Relaxed structures: PtSe2 on WSe2

In the stack, the two sheets are strained by up to about 3% to share a cell.

The stack (Pt3Se14W4), relaxed in r2SCAN+rVV10:
21
Lattice="6.5002 0 0 -3.2501 5.6293 0 0 0 23.515" pbc="T T F"
Se -0.001 1.876 6.98
Se 3.25 1.876 6.98
Se -1.625 4.691 6.979
Se 1.625 4.69 6.98
W 3.251 0.001 8.666
W 6.499 0 8.666
W -1.626 2.815 8.666
W 1.625 2.813 8.667
Se -0.003 1.876 10.358
Se 3.251 1.877 10.36
Se -1.624 4.695 10.352
Se 1.626 4.686 10.355
Se 4.641 0.176 13.893
Se 1.398 2.048 13.891
Se -1.858 3.916 13.896
Pt 0.31 0.171 15.185
Pt 3.56 2.046 15.192
Pt 0.31 3.923 15.187
Se 2.476 0.169 16.484
Se -0.771 2.047 16.483
Se 2.477 3.925 16.484
